Relaxed structures: amorphous Hf53Ta36Al11 oxide

A learned potential made each cell by melting and quenching, and DFT then relaxed it at 0 K.

A cell of the glass, with its volume free (Al4Hf17O70Ta12), relaxed in r2SCAN+rVV10:
103
Lattice="10.836 0 0 0 10.836 0 0 0 10.836" pbc="T T T"
O 3.596 3.917 0.306
O 3.16 9.953 0.333
O 9.676 10.098 0.454
O 4.819 6.544 0.615
O 5.441 0.617 0.702
Hf 10.007 1.262 0.652
Al 4.544 2.381 0.658
O 10.281 5.478 0.668
O 0.081 3.165 0.808
O 8.033 1.598 0.976
Ta 3.105 5.591 1.049
O 2.521 7.506 0.96
O 2.877 1.672 1.123
O 5.925 8.767 1.072
Hf 7.235 3.448 1.54
O 6.675 5.365 2.046
O 5.335 2.933 2.214
O 0.289 0.914 2.275
O 1.785 5.001 2.309
Ta 5.938 7.011 2.271
Ta 5.245 10.274 2.262
Ta 10.702 4.593 2.367
O 7.836 7.677 2.521
O 8.933 3.77 2.707
Hf 2.151 8.324 2.735
O 4.024 6.031 2.811
O 4.205 8.719 2.83
Hf 2.224 1.341 3.037
O 10.797 8.509 2.959
O 1.964 10.187 3.144
O 4.221 0.749 3.237
O 6.668 10.422 3.364
O 10.201 6.037 3.477
Ta 9.15 7.712 3.773
O 0.287 3.298 3.894
Hf 10.698 10.454 3.857
O 7.191 2.387 4.064
O 9.299 1.068 4.151
Hf 5.134 2.503 4.209
O 6.021 6.936 4.189
O 3.038 2.777 4.275
O 2.156 7.217 4.411
O 8.909 9.48 4.478
Hf 9.113 3.009 4.635
Ta 3.491 5.606 4.67
O 5.147 4.506 4.782
O 1.165 0.997 4.892
Hf 7.524 0.379 5.033
O 8.535 6.827 5.437
O 0.607 9.344 5.425
O 2.056 4.808 5.463
Hf 1.462 2.91 5.726
O 8.037 4.502 5.657
Ta 6.632 5.896 5.664
O 5.708 1.342 5.777
Al 1.254 7.774 5.826
O 4.156 6.645 6.019
O 3.488 0.066 6.126
O 10.397 3.706 6.33
O 8.73 1.456 6.527
O 6.978 9.947 6.468
O 0.301 6.646 6.752
Hf 1.747 10.46 6.783
Hf 9.542 5.447 6.929
O 6.376 7.351 6.908
O 5.887 4.906 7.169
O 2.045 8.415 7.245
O 0.859 1.552 7.265
O 3.326 2.777 7.313
Hf 4.596 1.031 7.506
Ta 9.938 1.209 7.934
O 2.79 5.358 7.896
Hf 4.688 6.475 7.99
Ta 6.942 8.98 8.04
O 8.645 8.204 8.099
O 10.28 10.274 8.106
O 6.418 2.155 8.333
O 8.165 5.369 8.389
O 2.8 0.003 8.527
Hf 1.403 6.876 8.617
O 5.567 10.549 8.762
Ta 3.12 3.809 8.974
Hf 6.671 4.047 8.987
O 10.533 5.389 8.979
O 3.284 7.456 9.185
O 5.708 7.896 9.178
O 1.393 3.234 9.312
O 4.87 4.898 9.312
O 7.873 10.122 9.434
O 9.018 1.806 9.482
O 3.927 1.939 9.659
O 0.428 8.219 9.651
Ta 9.519 8.914 9.835
Hf 6.854 0.982 9.988
O 0.67 0.787 10.139
Al 9.023 5.754 10.114
Ta 2.494 0.638 10.276
Al 0.464 4.379 10.344
O 1.898 5.505 10.314
O 8.711 7.419 10.566
Hf 4.285 8.351 10.62
O 6.098 2.903 10.68
O 7.933 4.457 10.662

A cell of the glass, with its volume free (Al3Hf17O66Ta11), relaxed in r2SCAN+rVV10:
97
Lattice="10.8261 0 0 0 10.8261 0 0 0 10.8261" pbc="T T T"
O 2.371 7.859 0.235
O 3.507 1.963 0.276
Hf 7.802 0.298 0.437
O 9.734 0.783 0.457
O 8.927 3.529 0.638
O 4.29 6.049 0.667
Ta 2.56 3.432 1.007
Ta 7.127 7.865 0.989
O 0.927 2.414 1.078
O 0 9.123 1.061
O 6.571 4.203 1.524
O 5.219 8.93 1.5
O 8.887 7.468 1.601
O 7.309 1.595 1.745
Hf 0.9 0.339 1.919
O 1.534 4.924 1.935
Hf 3.267 8.402 2.02
O 7.486 9.691 1.988
Ta 5.117 5.293 2.166
O 3.913 3.758 2.269
O 2.502 10.145 2.302
O 6.305 6.873 2.433
Ta 10.247 8.268 2.721
Hf 8.165 3.055 2.827
O 1.354 7.764 2.844
O 3.494 6.456 2.999
O 10.61 10.111 3.33
O 1.405 1.639 3.441
Ta 5.939 9.458 3.362
O 9.911 3.855 3.49
Ta 1.613 5.898 3.498
O 5.02 0.204 3.734
O 9.357 1.546 3.828
O 10.469 6.497 3.751
O 4.24 8.613 3.871
O 5.17 5.174 4.163
O 9 8.567 4.226
O 6.831 2.507 4.298
O 7.835 4.723 4.298
O 7.251 10.441 4.488
Hf 0.263 2.545 4.666
O 0.937 4.548 4.673
Hf 9.219 10.633 4.849
O 6.373 8.141 4.947
Ta 9.63 5.209 5.008
Hf 4.587 6.98 5.042
Hf 5.993 1.032 5.258
O 2.626 6.349 5.27
Hf 6.238 4.133 5.492
O 4.683 2.655 5.584
Al 8.018 7.994 5.61
O 0.088 0.607 5.839
O 8.517 6.398 6.021
O 1.193 8.648 5.99
O 3.175 0.35 6.185
O 8.225 1.049 6.285
O 9.687 3.77 6.319
Al 3.306 2.107 6.444
O 1.678 2.787 6.359
Ta 1.501 10.393 6.497
O 5.65 5.784 6.6
O 0.183 6.085 6.612
O 3.868 8.167 6.642
O 8.824 9.242 6.654
Ta 1.74 6.939 6.893
O 6.72 3.003 7.196
O 5.997 0.112 7.286
Ta 7.445 1.429 7.931
O 2.714 5.492 7.892
O 6.902 8.045 7.877
Hf 5.015 9.068 7.948
Al 9.348 4.098 8.027
O 3.437 2.364 8.185
Hf 1.753 3.683 8.234
O 1.355 10.307 8.317
Hf 6.316 6.014 8.555
Ta 8.462 9.038 8.574
O 1.785 7.645 8.709
O 8.909 2.533 8.801
O 8.012 4.921 8.787
O 8.599 0.034 8.865
O 10.794 4.253 8.991
O 4.725 7.318 9.047
O 1.134 2.021 9.239
O 3.997 10.125 9.191
O 10.002 8.346 9.273
Hf 2.886 0.906 9.563
O 5.537 4.532 9.59
Hf 3.156 6.399 9.828
O 6.778 1.655 9.922
Hf 0.96 9.004 10.088
O 2.478 4.418 10.202
O 7.328 9.248 10.279
Hf 10.335 2.512 10.416
Hf 7.13 3.639 10.413
O 7.031 6.665 10.436
O 1.594 10.765 10.789

A cell of the glass, with its volume free (Al4Hf17O70Ta12), relaxed in r2SCAN+rVV10:
103
Lattice="11.009 0 0 0 11.009 0 0 0 11.009" pbc="T T T"
O 7.326 1.322 0.041
O 10.072 0.875 0.253
O 4.711 10.514 0.306
O 7.841 6.56 0.35
Ta 1.166 7.329 0.489
O 1.905 5.478 0.793
O 9.141 8.81 0.807
O 1.477 2.683 0.909
Ta 8.838 2.086 1.007
O 0.837 9.236 0.97
O 4.324 4.389 1.109
Hf 6.538 10.853 1.243
Ta 4.142 8.919 1.265
Ta 8.95 7.099 1.747
O 4.897 7.02 1.756
O 5.377 1.331 1.895
O 2.545 7.617 1.859
O 7.342 3.283 2.11
O 10.957 7.01 2.107
O 3.066 10.111 2.208
O 8.221 0.504 2.356
Hf 5.36 3.138 2.424
Hf 3.406 5.772 2.419
O 5.75 9.268 2.355
O 10.013 2.518 2.465
O 9.034 5.264 2.463
Al 1.385 10.007 2.547
Ta 1.044 2.317 2.679
O 0.397 0.454 2.8
O 0.861 4.188 3.141
O 7.927 7.67 3.153
O 6.385 5.34 3.489
Hf 5.943 7.476 3.498
O 2.567 1.884 3.694
Ta 7.965 4.371 3.732
Al 0.609 7.329 3.733
O 3.757 4.264 3.786
Hf 9.462 0.953 3.916
O 1.201 8.955 3.918
O 4.078 6.805 4.145
O 5.492 2.463 4.317
O 8.156 2.482 4.367
O 1.561 6.074 4.498
O 9.875 10.276 4.675
O 10.917 2.487 4.821
O 10.341 7.557 4.884
Ta 0.266 4.337 4.957
O 9.458 5.039 4.969
O 5.916 8.661 5.107
Hf 3.613 2.558 5.289
O 7.137 4.076 5.745
Hf 3.355 5.687 5.671
Ta 6.718 2.146 5.791
O 1.994 3.943 5.818
Hf 0.227 9.383 5.771
O 7.882 0.617 5.949
O 7.272 6.484 6.22
O 4.945 1.318 6.333
O 1.833 10.382 6.324
Hf 9.255 6.796 6.358
O 4.453 4.124 6.494
O 8.443 8.68 6.646
O 4.835 6.63 6.809
Ta 6.321 8.23 6.866
O 0.005 5.095 6.972
O 2.742 2.106 7.196
O 10.444 10.728 7.191
O 0.233 7.877 7.256
Hf 6.246 5.052 7.405
O 2.355 6.046 7.531
O 6.36 2.783 7.606
Ta 8.604 10.623 7.555
O 4.539 8.796 7.815
Hf 1.497 3.675 7.891
O 6.739 9.863 7.86
Hf 1.521 0.371 7.99
Hf 4.487 1.914 8.343
O 0.494 2.123 8.316
O 9.344 6.631 8.412
O 8.473 1.285 8.472
Ta 0.271 6.503 8.558
O 6.661 7.216 8.598
Hf 3.748 7.134 8.669
O 3.466 0.251 8.848
O 7.483 4.439 8.843
O 5.964 0.828 9.069
O 4.755 5.521 9.216
O 9.109 9.575 9.204
Ta 7.359 2.583 9.401
Hf 5.169 10.034 9.353
O 0.628 4.735 9.506
O 0.897 10.227 9.45
O 2.898 3.567 9.635
O 1.844 7.265 9.654
Hf 8.032 7.889 9.884
O 5.471 2.995 9.98
Al 4.418 4.283 10.359
O 10.559 7.199 10.436
O 4.032 8.294 10.395
O 8.833 3.255 10.574
O 6.778 9.37 10.59
Hf 10.424 10.069 10.683
Al 1.588 4.026 10.818

A cell of the glass, with its volume free (Al3Hf17O66Ta11), relaxed in r2SCAN+rVV10:
97
Lattice="10.7467 0 0 0 10.7467 0 0 0 10.7467" pbc="T T T"
O 5.995 7.958 0.038
O 5.857 4.352 0.124
O 3.436 4.327 0.157
O 0.058 6.057 0.193
O 6.549 2.019 0.438
O 8.905 7.769 0.448
O 8.473 4.279 0.569
O 3.717 9.281 0.575
Hf 9.886 2.781 0.664
O 1.032 8.82 0.701
Hf 1.454 0.061 0.761
O 2.938 1.49 0.818
Hf 1.696 5.035 0.902
Hf 9.158 5.993 1.407
O 0.119 1.224 1.743
O 4.356 6.651 1.709
Hf 6.909 3.551 1.769
O 10.543 4.405 2.103
Hf 2.679 8.097 2.051
O 4.788 2.77 2.227
O 7.024 5.794 2.174
O 8.609 2.479 2.297
Al 3.059 2.258 2.363
O 1.603 6.44 2.358
O 2.079 3.656 2.454
O 2.434 10.168 2.456
Ta 5.734 7.036 3.045
O 6.483 8.7 2.951
O 8.13 10.588 3.043
O 9.537 6.727 3.238
Ta 9.4 1.091 3.455
Al 0.739 3.917 3.561
O 3.985 7.873 3.754
O 1.397 8.433 3.832
O 3.088 1.501 3.941
O 6.68 3.595 3.893
Ta 0.359 6.903 4.22
O 10.719 10.69 4.196
Hf 1.882 10.505 4.303
Hf 4.907 2.584 4.358
O 5.905 0.848 4.466
O 0.189 2.536 4.472
O 4.074 4.443 4.53
Ta 6.789 9.965 4.458
O 1.063 5.228 4.679
O 6.261 6.459 4.753
O 8.576 1.68 5.041
Hf 7.355 4.898 5.295
Al 3.929 8.336 5.486
O 5.503 9.097 5.515
O 9.26 4.352 5.637
O 8.272 9.684 5.572
O 2.637 9.517 5.84
O 10.281 7.146 5.895
O 4.119 2.528 6.304
Hf 9.941 2.495 6.254
Hf 3.965 4.813 6.403
O 3.493 6.842 6.381
O 5.95 4.237 6.577
O 0.08 9.873 6.789
O 1.028 1.684 7.199
O 7.808 5.611 7.211
Hf 9.917 5.778 7.334
Ta 8.996 9.874 7.335
O 6.339 0.771 7.563
O 8.937 0.968 7.63
O 2.338 4.465 7.564
O 3.407 0.057 7.697
Ta 4.654 1.462 7.781
O 10.503 3.839 7.791
O 7.597 8.566 7.805
Ta 1.576 10.418 7.869
O 0.872 6.496 8.311
Hf 2.838 6.98 8.378
Ta 1.472 3.086 8.51
Ta 6.662 4.632 8.472
O 4.592 5.579 8.509
O 7.921 3.329 8.724
O 4.346 8.414 8.682
O 1.728 8.742 8.717
O 5.49 2.944 8.819
O 9.238 6.807 8.895
O 3.138 2.341 8.997
O 9.593 9.262 9.15
Hf 7.358 1.352 9.425
O 1.169 0.459 9.528
O 6.883 6.214 9.564
Ta 7.758 8.046 9.634
O 4.916 0.67 9.761
Hf 0.109 7.772 9.861
O 7.038 9.981 9.898
Ta 5.019 9.483 10.037
O 9.116 1.44 10.28
O 0.829 3.451 10.319
O 2.747 6.65 10.391
Hf 4.857 6.042 10.568
Hf 4.536 2.612 10.686

A cell of the glass, with its volume free (Al4Hf17O70Ta12), relaxed in r2SCAN+rVV10:
103
Lattice="10.9404 0 0 0 10.9404 0 0 0 10.9404" pbc="T T T"
Hf 7.76 4.538 0.241
O 7.907 2.217 0.322
Al 9.024 0.862 0.366
Hf 2.951 8.9 0.485
O 10.641 1.384 0.601
O 0.895 9.812 0.792
O 5.343 0.869 0.864
O 6.864 8.558 0.877
Hf 10.893 5.497 1.011
O 6.172 5.719 1.037
O 9.674 8.785 1.163
O 1.977 4.822 1.289
O 4.016 7.331 1.277
O 1.481 7.522 1.277
O 2.261 1.47 1.399
O 8.782 5.685 1.68
O 8.116 0.116 1.768
O 6.642 3.598 1.856
Ta 6.811 1.713 1.994
Ta 7.969 9.073 2.208
O 3.347 9.829 2.159
Hf 1.775 3.163 2.401
Ta 0.292 8.686 2.401
Hf 2.71 6.287 2.486
O 10.815 4.054 2.587
Hf 3.815 0.717 2.673
O 10.859 6.711 2.749
Hf 6.372 5.373 2.966
O 4.413 5.539 3.129
O 3.619 2.819 3.217
O 7.314 7.273 3.194
O 5.726 0.878 3.404
O 9.561 8.565 3.474
O 0.811 10.031 3.601
O 7.837 2.13 3.662
Ta 9.119 6.549 3.735
O 2.095 4.652 3.862
O 7.273 9.704 3.89
O 0.745 2.095 3.98
O 8.169 4.905 4.031
O 2.216 7.497 4.058
Al 3.957 4.275 4.359
O 2.914 0.559 4.484
O 5.792 4.008 4.505
Hf 0.064 4.127 4.644
O 5.044 7.854 4.843
Ta 0.622 0.479 4.893
O 9.725 0.392 5.032
Hf 7.566 0.522 4.96
Al 7.467 3.498 4.997
O 10.44 6.026 5.149
Ta 3.383 7.394 5.543
O 8.498 7.472 5.462
O 9.529 3.183 5.569
Hf 6.736 8.536 5.605
O 3.689 5.552 5.68
O 5.772 10.513 5.793
O 1.327 3.748 6.115
O 3.071 9.425 6.056
Hf 3.984 0.256 6.171
O 7.242 2.048 6.22
O 7.632 4.523 6.523
O 0.505 8.971 6.623
O 8.004 9.967 6.562
O 1.299 0.92 6.701
Hf 10.148 7.458 6.753
O 3.61 2.214 6.934
O 6.399 7.316 7.226
Hf 8.762 2.932 7.399
O 2.844 7.458 7.426
Ta 1.66 2.691 7.562
O 0.48 6.236 7.796
Ta 6.975 5.652 7.927
O 8.975 6.237 7.924
Hf 2.021 9.356 7.876
O 9.057 1.091 8.133
O 10.694 3.514 8.109
O 5.533 4.486 8.102
Al 4.399 3.222 8.203
O 3.75 10.639 8.182
O 2.834 4.093 8.365
O 9.486 8.746 8.415
Ta 8.339 10.363 8.404
Hf 2.402 6.077 8.875
O 8.238 4.129 8.995
Ta 10.201 5.209 9.061
O 6.589 10.597 9.08
O 0.743 10.444 9.239
O 4.871 1.954 9.313
O 1.564 2.058 9.429
O 1.699 8.149 9.608
O 4.103 6.379 9.721
O 7.075 6.142 9.828
Ta 4.85 0.161 9.86
O 0.988 5.246 10.054
Hf 10.583 8.799 10.176
O 9.121 10.408 10.241
O 4.721 9.089 10.332
O 10.104 6.837 10.361
O 3.055 10.852 10.596
Ta 1.26 0.749 10.701
O 9.786 4.273 10.809
Hf 5.535 7.215 10.812

A cell of the glass, with its volume free (Al3Hf17O66Ta11), relaxed in r2SCAN+rVV10:
97
Lattice="10.741 0 0 0 10.741 0 0 0 10.741" pbc="T T T"
O 0.912 4.915 0.013
O 8.99 5.362 0.044
Ta 4.502 8.822 0.136
Hf 2.949 0.974 0.308
O 6.213 9.797 0.298
Hf 8.198 9.267 0.388
O 10.193 9.898 0.478
O 9.86 2.087 0.722
O 4.929 2.017 0.785
O 7.496 2.98 0.846
Ta 1.103 8.834 0.957
Ta 2.123 4.026 1.121
Ta 5.737 3.97 1.11
O 3.886 4.629 1.388
O 10.531 7.285 1.421
O 4.573 7.589 1.545
O 4.145 10.413 1.46
O 7.871 0.272 1.649
Ta 5.911 0.512 1.654
O 1.947 2.241 1.759
O 7.739 7.938 1.753
O 1.646 10.467 1.796
O 6.457 5.182 2.277
O 1.925 7.835 2.397
Hf 8.666 1.969 2.519
O 9.327 3.81 2.728
O 1.469 4.984 2.661
O 6.39 2.198 2.822
Hf 3.661 6.892 3.219
Hf 0.365 6.649 3.311
Hf 7.304 6.816 3.259
O 5.922 10.56 3.415
O 10.303 0.991 3.54
Hf 1.632 1.089 3.556
O 3.743 1.5 3.746
O 9.177 6.249 3.758
O 3.956 5.002 4.147
O 5.47 6.951 4.206
Ta 5.411 1.485 4.422
O 3.697 8.561 4.422
O 8.327 2.182 4.545
O 1.684 2.804 4.479
Hf 8.918 4.292 4.602
O 2.039 6.575 4.572
O 0.046 8.245 4.602
O 7.131 5.194 4.822
O 7.496 8.269 4.805
Al 9.527 1.078 5.188
O 1.619 10.543 5.203
Hf 2.114 4.505 5.279
Al 9.179 8.603 5.296
O 10.715 4.749 5.447
Ta 5.355 5.216 5.544
O 5.892 3.011 5.552
Hf 5.454 8.676 5.613
Hf 2.058 8.452 5.681
O 5.261 0.174 5.758
O 9.053 10.274 5.809
O 10.602 1.825 6.369
O 3.823 4.253 6.417
O 8.538 3.69 6.579
O 5.104 6.843 6.643
O 1.533 6.779 6.927
O 3.684 9.214 6.859
O 9.302 8.034 6.983
Hf 1.131 0.401 7.105
O 1.62 3.706 7.234
O 7.534 1.106 7.341
Ta 6.891 2.824 7.364
Hf 10.394 3.791 7.378
O 6.169 4.759 7.377
O 1.037 9.138 7.363
O 6.317 9.419 7.409
O 2.885 1.223 7.548
Hf 4.616 0.032 7.758
Ta 0.107 7.389 7.936
Hf 8.245 9.911 7.898
O 5.155 2.194 8.108
O 10.166 0.062 8.215
Hf 3.331 3.272 8.215
O 10.244 5.597 8.343
Hf 5.262 6.002 8.7
O 3.603 5.143 8.922
O 7.7 3.391 9.022
O 10.189 2.688 9.129
O 8.351 8.477 9.355
O 5.131 7.827 9.455
O 4.094 10.578 9.673
O 8.322 0.277 9.761
O 0.397 7.66 9.819
O 1.352 0.534 9.862
Ta 10.195 0.77 10.001
O 2.781 2.865 10.179
O 5.952 4.908 10.301
Ta 8.882 3.561 10.435
O 2.583 8.684 10.61
Al 10.494 6.231 10.684
